Relaxed structures: Pnma MoO3(100) on F-43m ZnTe(110)

6 cells of MoO3(100) on 3 of ZnTe(110), with [001] along [1-1-2]; the film is strained by −4.5% and −4.7% in the plane and +6.4% along its normal. The learned potential PET-MAD placed the film on the substrate, for up to three pairs of terminations. DFT then relaxed up to 6 Å on each side of the interface, with the rest of the substrate held and the rest of the film rigid, and the same atoms of each slab alone.

The interface (36 Mo, 108 O, 27 Te and 27 Zn atoms), relaxed in r2SCAN+rVV10:
198
Lattice="4.303 6.0853 0 -8.606 6.0853 0 0 0 56" pbc="T T F"
Te -2.155 4.4 7.552
Te 2.148 4.4 7.552
Te -2.155 10.485 7.552
Zn -4.308 5.62 8.28
Zn -0.005 5.62 8.28
Zn -4.308 11.705 8.28
Zn -2.153 3.059 9.813
Zn 2.15 3.059 9.813
Zn -2.153 9.144 9.813
Te -0.003 1.528 9.917
Te -4.306 7.613 9.917
Te -0.003 7.614 9.917
Te -2.151 4.547 12.021
Te 2.152 4.547 12.021
Te -2.151 10.633 12.021
Zn -4.302 6.075 12.064
Zn 0.001 6.075 12.064
Zn -4.302 12.16 12.064
Te 0 1.521 14.187
Zn -2.151 3.043 14.187
Zn 2.151 3.043 14.187
Te -4.303 7.607 14.187
Te 0 7.607 14.187
Zn -2.151 9.128 14.187
Zn 0 0 16.338
Te -6.454 4.564 16.338
Te -2.151 4.564 16.338
Te 2.151 4.564 16.338
Zn -4.303 6.085 16.338
Zn 0 6.085 16.338
Te 0 1.521 18.49
Zn -2.151 3.043 18.49
Zn 2.151 3.043 18.49
Te -4.303 7.607 18.49
Te 0 7.607 18.49
Zn -2.151 9.128 18.49
Te -6.453 4.575 20.63
Te -2.167 4.564 20.625
Te 2.13 4.559 20.633
Zn -4.306 6.098 20.642
Zn -0.018 6.088 20.634
Zn 4.287 6.073 20.627
Te -0.038 1.543 22.742
Te -4.295 7.694 22.733
Zn -2.186 3.071 22.807
Zn 2.116 3.067 22.827
Te -0.023 7.62 22.768
Zn -2.129 9.214 22.855
Zn -0.027 5.666 24.474
Zn -4.307 5.849 24.532
Zn -4.394 11.779 24.466
Te -2.225 4.441 25.003
Te -2.157 10.644 25.011
Te 2.102 4.365 25.063
O -3.876 6.412 27.136
O 1.008 6.783 27.233
O -7.052 7.537 27.227
O -1.826 8.491 27.226
O -0.452 3.873 27.315
O -4.382 11.382 27.268
O -5.147 4.461 28.63
O -5.635 9.368 28.561
Mo -3.798 6.032 28.779
Mo -6.678 7.974 28.8
Mo -1.653 8.985 28.815
Mo -0.847 3.975 28.939
Mo 1.249 6.972 28.884
Mo -4.491 11.089 28.917
O -1.834 2.149 28.977
O -2.646 4.563 29.083
O -0.146 5.531 29.377
O -2.65 7.223 29.37
O 2.407 5.597 29.5
O -7.866 6.379 29.492
O -5.345 6.857 29.534
O -0.167 8.067 29.505
O -3.279 9.738 29.459
O 0.537 2.849 29.64
O -1.089 3.739 31.331
O -3.959 5.689 31.339
O 1.181 6.922 31.397
O -1.651 8.992 31.396
O -4.734 10.711 31.406
O -6.612 8.036 31.523
O -0.597 1.122 31.759
O -3.544 3.204 31.841
O 1.281 4.349 31.843
O -6.585 5.349 31.769
O -1.452 6.297 31.754
O -4.11 8.161 31.8
Mo 0.319 2.625 32.072
Mo -2.565 4.658 32.083
Mo 2.438 5.669 32.08
Mo -5.431 6.678 32.074
Mo -0.407 7.72 32.075
Mo -3.274 9.704 32.078
O 0.352 2.689 33.743
O -2.516 4.717 33.743
O 2.504 5.731 33.743
O -5.385 6.746 33.743
O -0.365 7.76 33.743
O -3.234 9.788 33.743
O -2.163 2.188 34.431
O -5.031 4.216 34.431
O -0.011 5.231 34.431
O -7.9 6.245 34.431
O -2.88 7.259 34.431
O -5.749 9.288 34.431
Mo -2.2 2.1 36.098
Mo -5.069 4.129 36.098
Mo -0.049 5.143 36.098
Mo -7.938 6.157 36.098
Mo -2.918 7.171 36.098
Mo -5.786 9.2 36.098
O -1.022 3.704 36.409
O -3.89 5.732 36.409
O 1.13 6.747 36.409
O -6.759 7.761 36.409
O -1.739 8.775 36.409
O -4.608 10.804 36.409
O -0.623 1.263 36.744
O -3.492 3.292 36.744
O 1.528 4.306 36.744
O -6.361 5.32 36.744
O -1.341 6.334 36.744
O -4.209 8.363 36.744
O -2.082 2.246 38.648
O -4.951 4.275 38.648
O 0.069 5.289 38.648
O -7.82 6.303 38.648
O -2.799 7.318 38.648
O -5.668 9.346 38.648
O 0.476 2.845 38.982
O -2.393 4.873 38.982
O 2.627 5.887 38.982
O -5.261 6.902 38.982
O -0.241 7.916 38.982
O -3.11 9.944 38.982
Mo -0.51 1.414 39.295
Mo -3.378 3.443 39.295
Mo 1.642 4.457 39.295
Mo -6.247 5.471 39.295
Mo -1.227 6.485 39.295
Mo -4.096 8.514 39.295
O -0.547 1.339 40.966
O -3.416 3.367 40.966
O 1.604 4.382 40.966
O -6.285 5.396 40.966
O -1.264 6.41 40.966
O -4.133 8.439 40.966
O -0.91 3.872 41.69
O -3.778 5.901 41.69
O 1.242 6.915 41.69
O -6.647 7.929 41.69
O -1.627 8.943 41.69
O -4.496 10.972 41.69
Mo -0.866 3.932 43.358
Mo -3.735 5.961 43.358
Mo 1.286 6.975 43.358
Mo -6.603 7.989 43.358
Mo -1.583 9.003 43.358
Mo -4.452 11.032 43.358
O -2.013 2.303 43.684
O -4.881 4.332 43.684
O 0.139 5.346 43.684
O -7.75 6.36 43.684
O -2.73 7.374 43.684
O -5.598 9.403 43.684
O 0.442 2.734 44.01
O -2.427 4.763 44.01
O 2.593 5.777 44.01
O -5.296 6.791 44.01
O -0.275 7.805 44.01
O -3.144 9.834 44.01
O -0.95 3.81 46.032
O -3.819 5.838 46.032
O 1.201 6.853 46.032
O -6.687 7.867 46.032
O -1.667 8.881 46.032
O -4.536 10.909 46.032
O -0.648 1.193 46.359
O -3.517 3.222 46.359
O 1.503 4.236 46.359
O -6.386 5.25 46.359
O -1.365 6.264 46.359
O -4.234 8.293 46.359
Mo 0.358 2.612 46.685
Mo -2.511 4.641 46.685
Mo 2.509 5.655 46.685
Mo -5.379 6.669 46.685
Mo -0.359 7.683 46.685
Mo -3.228 9.712 46.685
O 0.401 2.665 48.348
O -2.467 4.694 48.348
O 2.553 5.708 48.348
O -5.336 6.722 48.348
O -0.316 7.736 48.348
O -3.184 9.765 48.348

The strained slab of Pnma MoO3(100) alone (36 Mo and 108 O atoms), relaxed in r2SCAN+rVV10:
144
Lattice="4.303 6.0853 0 -8.606 6.0853 0 0 0 34.56" pbc="T T F"
O -3.897 5.895 6.746
O 0.977 6.705 6.722
O -6.818 7.867 6.741
O -0.716 4.31 6.767
O -1.521 9.222 6.77
O -4.394 11.325 6.772
O -2.017 2.435 8.184
Mo 1.258 7.099 8.318
Mo -0.85 4.126 8.418
Mo -3.74 6.081 8.396
Mo -6.652 8.132 8.38
Mo -1.587 9.185 8.433
O -5.781 9.668 8.449
Mo -4.438 11.21 8.433
O -2.57 7.4 8.537
O -5.064 4.601 8.879
O -7.62 6.408 8.918
O -2.52 4.772 9.044
O 0.103 5.505 8.978
O -5.19 7.121 9.023
O -3.295 9.801 8.992
O 0.341 2.793 9.058
O 2.614 6.016 9.071
O -0.195 8.052 9.061
O -1.081 3.792 10.996
O -3.797 6.047 10.986
O 1.298 7.156 11.046
O -6.634 8.098 10.998
O -1.727 8.953 10.967
O -4.624 10.956 10.97
O 1.354 4.464 11.318
O -6.416 5.398 11.303
O -1.272 6.322 11.314
O -0.528 1.229 11.362
O -3.671 3.45 11.368
O -4.241 8.417 11.391
Mo 0.34 2.732 11.645
Mo -2.553 4.777 11.645
Mo 2.469 5.799 11.642
Mo -5.401 6.814 11.642
Mo -0.37 7.811 11.641
Mo -3.254 9.842 11.647
O 0.381 2.817 13.311
O -2.488 4.845 13.311
O 2.532 5.86 13.311
O -5.357 6.874 13.311
O -0.336 7.888 13.311
O -3.205 9.916 13.311
O -2.134 2.316 13.999
O -5.003 4.345 13.999
O 0.017 5.359 13.999
O -7.872 6.373 13.999
O -2.851 7.387 13.999
O -5.72 9.416 13.999
Mo -2.172 2.229 15.666
Mo -5.041 4.257 15.666
Mo -0.02 5.271 15.666
Mo -7.909 6.285 15.666
Mo -2.889 7.3 15.666
Mo -5.758 9.328 15.666
O -0.993 3.832 15.977
O -3.862 5.861 15.977
O 1.158 6.875 15.977
O -6.73 7.889 15.977
O -1.71 8.903 15.977
O -4.579 10.932 15.977
O -0.595 1.391 16.312
O -3.464 3.42 16.312
O 1.557 4.434 16.312
O -6.332 5.448 16.312
O -1.312 6.462 16.312
O -4.181 8.491 16.312
O -2.054 2.375 18.216
O -4.922 4.403 18.216
O 0.098 5.417 18.216
O -7.791 6.432 18.216
O -2.771 7.446 18.216
O -5.64 9.474 18.216
O 0.504 2.973 18.55
O -2.364 5.002 18.55
O 2.656 6.016 18.55
O -5.233 7.03 18.55
O -0.213 8.044 18.55
O -3.081 10.073 18.55
Mo -0.481 1.542 18.863
Mo -3.35 3.571 18.863
Mo 1.67 4.585 18.863
Mo -6.219 5.599 18.863
Mo -1.198 6.613 18.863
Mo -4.067 8.642 18.863
O -0.519 1.467 20.534
O -3.387 3.496 20.534
O 1.633 4.51 20.534
O -6.256 5.524 20.534
O -1.236 6.538 20.534
O -4.105 8.567 20.534
O -0.881 4 21.258
O -3.75 6.029 21.258
O 1.27 7.043 21.258
O -6.619 8.057 21.258
O -1.599 9.072 21.258
O -4.467 11.1 21.258
Mo -0.837 4.061 22.926
Mo -3.706 6.089 22.926
Mo 1.314 7.103 22.926
Mo -6.575 8.117 22.926
Mo -1.555 9.132 22.926
Mo -4.423 11.16 22.926
O -1.984 2.432 23.252
O -4.853 4.46 23.252
O 0.167 5.474 23.252
O -7.721 6.488 23.252
O -2.701 7.503 23.252
O -5.57 9.531 23.252
O 0.47 2.863 23.578
O -2.398 4.891 23.578
O 2.622 5.905 23.578
O -5.267 6.919 23.578
O -0.247 7.934 23.578
O -3.116 9.962 23.578
O -0.922 3.938 25.6
O -3.79 5.967 25.6
O 1.23 6.981 25.6
O -6.659 7.995 25.6
O -1.639 9.009 25.6
O -4.507 11.038 25.6
O -0.62 1.321 25.927
O -3.488 3.35 25.927
O 1.532 4.364 25.927
O -6.357 5.378 25.927
O -1.337 6.393 25.927
O -4.206 8.421 25.927
Mo 0.386 2.74 26.253
Mo -2.482 4.769 26.253
Mo 2.538 5.783 26.253
Mo -5.351 6.797 26.253
Mo -0.331 7.812 26.253
Mo -3.199 9.84 26.253
O 0.43 2.793 27.916
O -2.439 4.822 27.916
O 2.581 5.836 27.916
O -5.307 6.85 27.916
O -0.287 7.864 27.916
O -3.156 9.893 27.916
